Relaxed structures from a DFT study of one Cu atom on free-standing pristine graphene

They can include metastable forms and reference structures, such as a clean host or a free molecule. Learned potentials proposed many of the starting structures, and made any amorphous part.

A slab (C72Cu, net moment 1 μB), relaxed in r2SCAN+rVV10:
73
Lattice="14.7285 0 0 -7.3642 12.7552 0 0 0 14" pbc="T T F"
C 3.682 0.709 5.939
C 6.136 0.708 5.94
C 8.59 0.708 5.946
C 2.455 1.418 5.939
C 4.909 1.417 5.938
C 7.363 1.417 5.943
C -0.001 2.836 5.942
C 2.454 2.835 5.935
C 4.909 2.834 5.937
C 7.363 2.834 5.943
C 9.818 2.835 5.948
C 12.272 2.837 5.947
C -1.229 3.544 5.943
C 1.227 3.544 5.936
C 3.681 3.543 5.935
C 6.136 3.543 5.939
C 8.59 3.543 5.945
C 11.044 3.544 5.946
C -1.228 4.961 5.942
C 1.226 4.961 5.936
C 3.681 4.96 5.935
C 6.136 4.96 5.939
C 8.591 4.96 5.944
C 11.045 4.96 5.945
C -2.456 5.669 5.944
C -0.001 5.669 5.939
C 2.454 5.669 5.935
C 4.908 5.668 5.937
C 7.363 5.668 5.942
C 9.818 5.668 5.945
C -2.456 7.086 5.944
C -0.001 7.086 5.941
C 2.453 7.085 5.937
C 4.908 7.085 5.939
C 7.363 7.084 5.944
C 9.819 7.085 5.945
C -3.683 7.794 5.946
C -1.229 7.795 5.943
C 1.226 7.794 5.94
C 3.68 7.793 5.939
C 6.135 7.792 5.944
C 8.591 7.792 5.946
C -3.683 9.212 5.949
C -1.229 9.212 5.943
C 1.225 9.211 5.942
C 3.679 9.21 5.945
C -2.455 9.92 5.944
C -0.002 9.92 5.942
C 2.452 9.92 5.944
C -2.454 11.338 5.941
C -0.002 11.337 5.942
C 2.451 11.337 5.947
C -3.681 12.047 5.942
C -1.228 12.047 5.94
C 1.225 12.046 5.944
C 1.229 0.711 5.952
C 11.043 0.709 5.958
C 13.498 0.719 5.97
C 0 1.421 5.953
C 9.817 1.417 5.951
C 12.27 1.421 5.957
C 6.135 9.208 5.956
C 8.593 9.208 5.955
C -4.909 9.919 5.955
C 4.905 9.918 5.956
C 7.365 9.91 5.969
C -4.906 11.338 5.952
C 4.898 11.334 5.971
C 7.37 11.333 6.02
C -6.128 12.05 5.967
C 3.677 12.046 5.957
C 6.129 12.05 6.023
Cu 6.742 11.696 8.066

A slab (C72Cu, net moment 1 μB), relaxed in r2SCAN+rVV10:
73
Lattice="14.7285 0 0 -7.3642 12.7552 0 0 0 14" pbc="T T F"
C 3.683 0.698 5.942
C 6.136 0.699 5.93
C 8.59 0.699 5.93
C 11.043 0.698 5.942
C 4.91 1.408 5.934
C 7.363 1.408 5.928
C 9.816 1.408 5.934
C 4.91 2.825 5.934
C 7.363 2.825 5.929
C 9.816 2.825 5.935
C 3.683 3.534 5.943
C 6.136 3.534 5.93
C 8.59 3.534 5.931
C 11.043 3.534 5.944
C 3.682 4.952 5.941
C 6.136 4.951 5.932
C 8.59 4.951 5.933
C 11.044 4.952 5.943
C -2.458 5.661 5.947
C 2.455 5.661 5.945
C 4.909 5.66 5.935
C 7.363 5.66 5.932
C 9.817 5.66 5.936
C -2.457 7.078 5.942
C -0.001 7.077 5.948
C 2.454 7.078 5.94
C 4.909 7.077 5.935
C 7.363 7.077 5.935
C 9.818 7.077 5.937
C -3.684 7.786 5.938
C -1.229 7.786 5.942
C 1.226 7.786 5.942
C 3.681 7.786 5.937
C 6.136 7.785 5.936
C 8.59 7.785 5.937
C -3.683 9.202 5.937
C -1.228 9.202 5.937
C 1.226 9.202 5.936
C 3.681 9.202 5.936
C 6.135 9.202 5.94
C 8.591 9.202 5.941
C -4.91 9.91 5.94
C -2.456 9.911 5.935
C -0.001 9.911 5.935
C 2.453 9.911 5.935
C 4.908 9.91 5.939
C 7.363 9.911 5.946
C -4.909 11.326 5.944
C -2.455 11.328 5.934
C -0.001 11.328 5.931
C 2.453 11.328 5.934
C 4.906 11.326 5.944
C -3.682 12.036 5.94
C -1.228 12.037 5.931
C 1.226 12.037 5.931
C 3.68 12.036 5.94
C 1.234 0.692 5.975
C 13.492 0.692 5.975
C -0.001 1.399 6.029
C 2.457 1.406 5.958
C 12.269 1.406 5.959
C -0.001 2.833 6.03
C 2.457 2.826 5.959
C 12.269 2.826 5.96
C -1.237 3.541 5.977
C 1.234 3.541 5.976
C -1.231 4.954 5.96
C 1.228 4.954 5.959
C -0.001 5.661 5.96
C 7.363 11.326 5.957
C -6.136 12.034 5.957
C 6.133 12.034 5.957
Cu -0.001 2.115 8.072

A slab (C72Cu, net moment 1 μB), relaxed in r2SCAN+rVV10:
73
Lattice="14.7285 0 0 -7.3642 12.7552 0 0 0 14" pbc="T T F"
C 12.933 0.662 5.877
C 5.569 12.092 5.874
C 12.184 1.424 6.872
C 4.822 11.332 6.873
C 10.978 0.71 7.233
C 3.614 12.045 7.233
C 12.284 2.82 7.276
C 4.921 9.936 7.277
C 11.062 3.533 7.444
C 3.698 9.222 7.439
C 9.797 1.425 7.499
C 9.818 2.842 7.504
C -1.216 3.491 7.521
C 6.148 9.265 7.527
C 2.453 9.913 7.497
C 2.433 11.331 7.496
C 8.604 3.555 7.631
C -1.213 4.916 7.602
C 11.063 4.951 7.576
C -2.436 5.646 7.602
C 9.834 5.674 7.649
C 2.47 7.081 7.637
C 4.929 7.109 7.598
C 1.24 7.777 7.644
C 3.699 7.804 7.568
C 6.151 7.84 7.606
C 1.239 9.2 7.623
Cu 13.513 -0.001 7.732
C 8.59 0.71 7.663
C 7.381 2.845 7.731
C 1.244 4.936 7.716
C 3.707 4.968 7.743
C 6.154 4.979 7.715
C 8.604 4.978 7.655
C 0.015 5.639 7.674
C 2.47 5.661 7.702
C 4.93 5.687 7.687
C 7.381 5.696 7.686
C -2.434 7.068 7.692
C 0.016 7.06 7.678
C 7.38 7.117 7.683
C 9.834 7.094 7.715
C -1.21 7.776 7.713
C 8.608 7.819 7.728
C 0.016 9.91 7.727
C 1.225 12.045 7.662
C 7.377 1.425 7.766
C 0.012 2.765 7.774
C 1.243 3.513 7.808
C 6.157 3.56 7.776
C -3.658 7.787 7.754
C -1.207 9.195 7.776
C 8.607 9.242 7.819
C 7.376 9.99 7.783
C 0.013 11.33 7.764
C 6.161 0.71 7.866
C 4.944 1.424 7.925
C 2.484 2.837 7.918
C 4.936 2.847 7.862
C 3.71 3.555 7.851
C -3.654 9.2 7.86
C -4.881 9.918 7.927
C -2.429 9.908 7.867
C -2.42 11.331 7.928
C -1.203 12.045 7.866
C 3.732 0.711 8.018
C 0.072 1.383 8.042
C 2.511 1.429 8.038
C -4.853 11.327 8.044
C 7.436 11.373 8.047
C -3.633 12.044 8.02
C 1.299 0.719 8.122
C -6.066 12.037 8.126

A slab (C72Cu, net moment 1 μB), relaxed in r2SCAN+rVV10:
73
Lattice="14.7285 0 0 -7.3642 12.7552 0 0 0 14" pbc="T T F"
C 6.128 0.709 5.936
C 8.581 0.709 5.93
C 11.034 0.709 5.936
C 4.901 1.418 5.945
C 7.354 1.418 5.931
C 9.808 1.418 5.931
C 12.261 1.418 5.944
C 4.9 2.836 5.942
C 7.354 2.835 5.932
C 9.808 2.835 5.932
C 12.262 2.835 5.941
C -1.24 3.545 5.945
C 3.674 3.545 5.946
C 6.127 3.544 5.935
C 8.581 3.543 5.931
C 11.035 3.544 5.935
C -1.238 4.962 5.94
C 1.217 4.961 5.948
C 3.672 4.962 5.941
C 6.127 4.961 5.935
C 8.581 4.96 5.933
C 11.036 4.961 5.934
C -2.466 5.669 5.936
C -0.011 5.67 5.941
C 2.444 5.67 5.942
C 4.899 5.669 5.937
C 7.354 5.669 5.935
C 9.808 5.669 5.935
C -2.465 7.086 5.936
C -0.01 7.086 5.936
C 2.444 7.086 5.937
C 4.899 7.086 5.937
C 7.353 7.086 5.941
C 9.809 7.086 5.94
C -3.692 7.794 5.939
C -1.238 7.795 5.935
C 1.217 7.795 5.935
C 3.671 7.795 5.936
C 6.126 7.794 5.94
C 8.581 7.795 5.946
C -3.691 9.21 5.945
C -1.237 9.212 5.935
C 1.217 9.212 5.932
C 3.671 9.212 5.936
C 6.124 9.21 5.946
C -2.464 9.92 5.942
C -0.01 9.921 5.932
C 2.444 9.921 5.933
C 4.898 9.92 5.942
C -2.463 11.337 5.944
C -0.01 11.338 5.932
C 2.444 11.338 5.932
C 4.897 11.337 5.945
C -1.237 12.047 5.936
C 1.217 12.047 5.93
C 3.67 12.047 5.936
C 1.217 0.717 6.03
C 3.675 0.71 5.961
C 13.487 0.71 5.961
C -0.019 1.424 5.977
C 2.452 1.424 5.977
C -0.013 2.838 5.96
C 2.446 2.838 5.96
C 1.217 3.545 5.96
C 8.581 9.21 5.959
C -4.918 9.917 5.959
C 7.352 9.917 5.96
C -4.912 11.331 5.977
C 7.346 11.331 5.977
C -6.148 12.038 6.031
C -3.689 12.046 5.961
C 6.123 12.046 5.961
Cu -6.125 12.752 8.07
